Orthorhombic CaAu4P2 from first principles

This crystal was derived from CaAg4P2 (Cmmm; itself a constructed crystal) by replacing Ag by Au.

The geometry is from r2SCAN (VASP, 520 eV cutoff) under symmetry constraints. Values from PBEsol (VASP) and the machine-learned potential PET-MAD-S 1.6 follow a separate relaxation.

Computing times, on virtual CPUs of a shared Intel Xeon server
Method | k-points | One run
r2SCAN (VASP) | 10×10×10 | not given
PBEsol (VASP) | 10×10×10 | not given
MS2 (GPAW) | 10×10×10 | 8.2 min on 8 CPUs
MS-PBEl (VASP) | 10×10×10 | not given
HSE06 (VASP) | 6×6×5 | not given
PET-MAD-S 1.6 | n/a | under 1 s on 1 CPU
One run is the wall time to compute the 7-atom cell from scratch, at fixed geometry with those k-points, plus any analysis of its bands, orbitals and charges, which differs between methods.

The formation energy's elemental references include orthorhombic P. Optical values are for the mean permittivity over polarisations, from direct transitions, broadened by 0.1 eV or more, and lack excitons, local fields and phonons. They have a k-mesh of their own (16×16×16), which can leave them a few per cent off. Free electrons have Gaussian fillings of 0.2 eV here, and an assumed damping of 0.1 eV. In tests on known metals, the reflectance of orange or red light was typically 5 points off, but up to 30 in coloured ones such as copper and gold. In tests on known crystals, the index and extinction at 193 nm were typically 0.1 off, and at times 0.6. The density of states is a broadened average over interpolated bands, and can be 20% or more from the value at the Fermi level itself.

The crystal is orthorhombic (Cmmm). Its primitive cell in extended XYZ format, in Å:
7
Lattice="2.1505 -6.9838 0 2.1505 6.9838 0 0 0 4.2829" pbc="T T T"
P 2.151 -1.106 2.141
P 2.151 1.106 2.141
Ca 0 0 0
Au 2.151 -2.473 0
Au 2.151 2.473 0
Au 2.151 -4.609 2.141
Au 2.151 4.609 2.141

At 0 K, PET-MAD-S 1.6 finds no imaginary vibration in a supercell of 14 atoms.

Property | Method and value
Formation energy (eV/atom) | r2SCAN gives −0.352, PBEsol gives −0.362, PET-MAD-S 1.6 gives −0.365
Volume per atom (Å³) | r2SCAN gives 18.38, PBEsol gives 17.86, PET-MAD-S 1.6 gives 18.47
Reflectance at 589 nm (%) | r2SCAN gives 52.4, PBEsol gives 53.9
Refractive index at 589 nm | r2SCAN gives 3.19, PBEsol gives 3.04
Extinction coefficient at 193 nm | r2SCAN gives 1.58, PBEsol gives 1.57
Bulk modulus (GPa) | PET-MAD-S 1.6 gives 97
Density of states at E_F (states/eV per atom) | r2SCAN gives 0.20, PBEsol gives 0.22

It has no band gap in r2SCAN, and the states at the Fermi level are mainly Au d and P p.